Relaxed point defects in V5Si3 (I4/mcm)

Each is one defect in a periodic cell, named by the atoms that it adds and removes. Nearby atoms may have rearranged, and its site needn't be the most stable one. Unless it was free, the lattice is the bulk crystal's, which may come from another functional.

One interstitial He atom (HeSi6V10), relaxed in r2SCAN with the lattice free:
17
Lattice="-0.0217 -0.0226 -4.7966 -4.7572 4.6913 -7.1943 4.6269 4.6266 -7.1503" pbc="T T T"
Si 1.465 6.283 -14.398
V -0.849 7.251 -14.346
V 2.478 5.414 -11.984
V 0.594 7.297 -11.983
Si -1.668 6.281 -11.937
Si 4.557 4.64 -10.749
V -0.06 4.759 -10.732
V 2.455 3.992 -9.55
V -2.701 5.432 -9.552
Si -1.68 3.139 -9.158
Si 4.557 4.662 -8.351
V -0.038 4.782 -8.368
V -0.679 2.021 -7.209
V -2.796 4.14 -7.206
Si 1.484 3.173 -7.142
He -1.359 3.456 -6.461
V 0.635 2.14 -4.757

One interstitial H atom (HSi24V40), relaxed in r2SCAN with the lattice free:
65
Lattice="0 0 -9.4156 0.007 9.354 4.7078 9.354 0.007 -4.7078" pbc="T T T"
Si 6.249 1.562 -11.775
V 8.676 2.109 -11.775
V 4.7 0.003 -10.601
Si 3.139 1.565 -9.477
V 7.264 0.707 -9.416
V 5.396 2.584 -9.417
Si 7.827 3.132 -9.421
V 6.807 5.381 -9.424
V 8.684 7.258 -9.424
Si 4.709 4.704 -8.247
V 2.056 0.679 -7.067
H 3.768 0.935 -7.067
Si 6.264 1.563 -7.067
V 8.684 2.112 -7.067
V 4.024 2.647 -7.067
Si 1.583 3.12 -7.067
V 6.803 3.989 -7.067
V 2.602 5.382 -7.067
Si 7.827 6.237 -7.067
V 5.402 6.797 -7.067
Si 3.149 7.809 -7.067
V 7.268 8.662 -7.067
V 0.029 4.675 -5.891
Si 4.709 4.704 -5.887
V 7.264 0.707 -4.718
Si 3.139 1.565 -4.657
V 0.72 2.1 -4.718
V 5.396 2.584 -4.717
Si 7.827 3.132 -4.713
V 2.604 3.984 -4.718
V 6.807 5.381 -4.709
Si 1.578 6.23 -4.713
V 4.004 6.794 -4.708
V 8.684 7.258 -4.709
Si 6.261 7.803 -4.722
V 2.126 8.661 -4.709
V 4.714 9.351 -3.559
Si 0.017 0.001 -3.535
V 4.7 0.003 -3.533
V 0.027 4.677 -3.536
Si 4.702 4.686 -3.535
Si 0.007 9.348 -3.539
V 2.117 0.697 -2.359
V 4.006 2.586 -2.359
Si 1.579 3.124 -2.359
V 6.803 3.987 -2.359
V 2.599 5.373 -2.359
Si 7.831 6.234 -2.359
V 5.404 6.786 -2.359
V 0.721 7.254 -2.359
Si 3.147 7.793 -2.359
V 7.278 8.661 -2.359
Si 0.017 0.001 -1.183
V 0.027 4.677 -1.182
Si 4.702 4.686 -1.183
Si 0.007 9.348 -1.179
V 4.714 9.351 -1.159
V 0.72 2.1 0
V 2.604 3.984 0
Si 1.578 6.23 -0.005
V 4.004 6.794 -0.01
Si 6.261 7.803 0.004
V 2.126 8.661 -0.009
V 0.029 4.675 1.173
V 0.723 7.254 2.349

One interstitial C atom (CSi24V40), relaxed in r2SCAN with the lattice free:
65
Lattice="-0.025 0.025 9.4085 -0.0154 -9.3645 4.6797 9.3645 0.0154 4.6797" pbc="T T T"
Si 0.003 -0.001 1.173
V 0.731 -2.105 2.336
Si 3.127 -1.552 2.351
V 0.018 -4.721 3.49
V 4.677 0 3.536
V 0.662 -7.26 4.686
V 2.557 -5.365 4.686
Si 1.532 -3.12 4.681
V 3.975 -2.582 4.681
Si 6.237 -1.56 4.719
V 2.095 -0.696 4.704
Si 4.662 -4.69 5.853
V 4.673 0.003 5.885
Si 7.878 -3.202 6.78
V 2.087 -8.663 7.022
Si 6.213 -7.815 7.03
V 3.96 -6.79 7.022
Si 1.526 -6.229 7.03
V 6.766 -5.419 7.016
V 2.548 -3.973 7.025
V 0.668 -2.088 7.048
Si 3.111 -1.549 7.048
V 5.36 -2.6 7.09
V 7.277 -0.683 7.09
Si -0.005 -9.336 8.204
Si 4.633 -4.698 8.204
C 7.004 -2.327 8.204
V 6.731 -3.971 9.318
V 8.648 -2.054 9.318
V 7.243 -8.663 9.36
Si 3.102 -7.805 9.378
V 0.668 -7.244 9.386
V 5.358 -6.783 9.383
Si 7.782 -6.22 9.361
V 2.54 -5.371 9.386
Si 1.516 -3.118 9.378
V 3.912 -2.565 9.393
V 2.083 -0.685 9.397
Si 6.129 -1.453 9.629
V 0.029 -4.733 10.54
V 9.334 -4.658 10.524
Si 4.64 -4.669 10.556
V 2.071 -8.669 11.723
Si 6.21 -7.799 11.728
V 8.635 -7.236 11.705
V 3.966 -6.774 11.723
V 6.749 -5.356 11.728
V 2.535 -3.96 11.741
Si 7.771 -3.094 11.69
Si 1.547 -6.25 11.759
V 5.335 -2.575 11.767
V 7.251 -0.659 11.767
Si -0.027 -9.333 12.909
V 4.61 -9.313 12.918
Si 4.63 -4.676 12.909
V 9.331 -4.654 12.873
V 6.731 -3.971 14.05
V 8.647 -2.054 14.05
V 7.226 -8.6 14.073
Si 3.056 -7.759 14.058
V 5.346 -6.771 14.077
Si 7.779 -6.204 14.058
Si 9.33 -9.328 15.235
V 4.573 -9.276 15.278
V 8.621 -7.223 16.42

One interstitial O atom (OSi24V40), relaxed in r2SCAN with the lattice free:
65
Lattice="0 0 -9.44 0.0236 9.3845 4.72 9.3845 0.0236 -4.72" pbc="T T T"
Si 6.258 1.567 -11.804
V 8.683 2.111 -11.804
V 9.391 4.72 -10.618
Si 3.129 1.574 -9.692
V 6.835 5.402 -9.454
V 8.709 7.276 -9.454
V 7.256 0.706 -9.423
V 5.4 2.633 -9.435
Si 7.847 3.141 -9.439
Si 4.738 4.783 -8.279
Si 9.328 9.373 -8.279
V 1.917 0.66 -7.084
O 3.687 1.016 -7.084
Si 6.345 1.603 -7.084
V 8.73 2.126 -7.084
V 4.043 2.786 -7.084
Si 1.537 3.166 -7.084
V 6.808 4.03 -7.084
V 2.616 5.405 -7.084
Si 7.858 6.253 -7.084
V 5.438 6.865 -7.084
Si 3.16 7.829 -7.084
V 7.246 8.673 -7.084
Si 4.738 4.783 -5.889
V 4.736 9.375 -5.904
Si 9.328 9.373 -5.889
V 0.723 2.079 -4.752
V 2.624 3.98 -4.752
V 7.256 0.706 -4.745
V 5.4 2.633 -4.732
Si 7.847 3.141 -4.728
V 6.835 5.402 -4.713
Si 1.586 6.24 -4.719
V 4.021 6.831 -4.703
V 8.709 7.276 -4.713
Si 6.292 7.819 -4.737
V 2.094 8.688 -4.715
Si 3.129 1.574 -4.476
V 4.775 9.336 -3.552
V 0.03 4.673 -3.543
Si 4.719 4.719 -3.542
V 9.391 4.72 -3.55
Si 9.392 9.392 -3.542
V 2.077 0.66 -2.364
V 4.043 2.626 -2.364
Si 1.598 3.105 -2.364
V 6.82 4.003 -2.364
V 2.6 5.357 -2.364
Si 7.844 6.267 -2.364
V 5.415 6.807 -2.364
V 0.697 7.279 -2.364
Si 3.124 7.742 -2.364
V 7.304 8.696 -2.364
V 0.03 4.673 -1.185
Si 4.719 4.719 -1.186
V 4.775 9.336 -1.176
Si 9.392 9.392 -1.186
V 0.723 2.079 0.025
V 2.624 3.98 0.025
Si 1.586 6.24 -0.008
V 4.021 6.831 -0.025
Si 6.292 7.819 0.01
V 2.094 8.688 -0.012
V 4.736 9.375 1.176
V 0.723 7.267 2.356

One interstitial B atom (BSi24V40), relaxed in r2SCAN with the lattice free:
65
Lattice="-0.0149 0.0149 9.4861 -0.0374 -9.3358 4.7283 9.3358 0.0374 4.7283" pbc="T T T"
V 0.683 -2.094 2.348
Si 3.116 -1.534 2.367
V 4.785 -0.1 3.594
V 0.678 -7.231 4.72
V 2.543 -5.366 4.72
Si 1.561 -3.12 4.709
V 4.037 -2.507 4.686
V 2.142 -0.711 4.728
Si 6.218 -1.532 5.433
Si 4.634 -4.635 5.901
Si 7.743 -3.058 7.046
V 2.08 -8.624 7.051
Si 6.182 -7.766 7.096
V 3.936 -6.768 7.051
Si 1.514 -6.202 7.085
V 6.742 -5.333 7.077
V 2.541 -3.954 7.098
V 0.684 -2.083 7.091
Si 3.097 -1.532 7.109
V 5.284 -2.617 7.275
V 7.303 -0.599 7.275
Si 0.042 -9.301 8.276
Si 4.614 -4.73 8.276
V 9.296 -4.611 8.257
V 4.657 0.029 8.304
V 7.155 -8.688 9.414
Si 3.094 -7.782 9.366
Si 7.768 -6.211 9.437
V 6.72 -3.961 9.448
V 8.647 -2.035 9.448
V 0.666 -7.189 9.46
V 5.359 -6.793 9.456
V 2.501 -5.354 9.46
Si 1.489 -3.089 9.456
V 3.933 -2.596 9.455
Si 6.199 -1.514 9.482
V 2.067 -0.664 9.483
Si 0.034 -9.299 10.624
Si 9.283 -9.284 10.629
Si 4.611 -4.721 10.624
V 9.309 -4.624 10.617
V 4.553 -9.241 10.695
V 4.658 0.027 10.677
V 5.273 -2.618 11.663
V 7.303 -0.588 11.663
V 2.079 -8.608 11.826
Si 6.18 -7.748 11.837
V 8.602 -7.191 11.827
V 3.92 -6.766 11.826
Si 1.497 -6.185 11.841
V 6.731 -5.335 11.819
V 2.526 -3.942 11.801
Si 7.757 -3.072 11.797
Si -0.036 -9.292 12.998
Si 4.604 -4.652 12.998
V 9.296 -4.611 12.991
B 6.579 -1.893 13.089
V 6.684 -3.875 14.139
V 8.56 -1.998 14.139
V 7.244 -8.584 14.183
Si 3.077 -7.764 14.197
V 5.312 -6.717 14.211
Si 7.737 -6.139 14.184
V 9.286 -4.601 15.372
V 8.59 -7.177 16.529
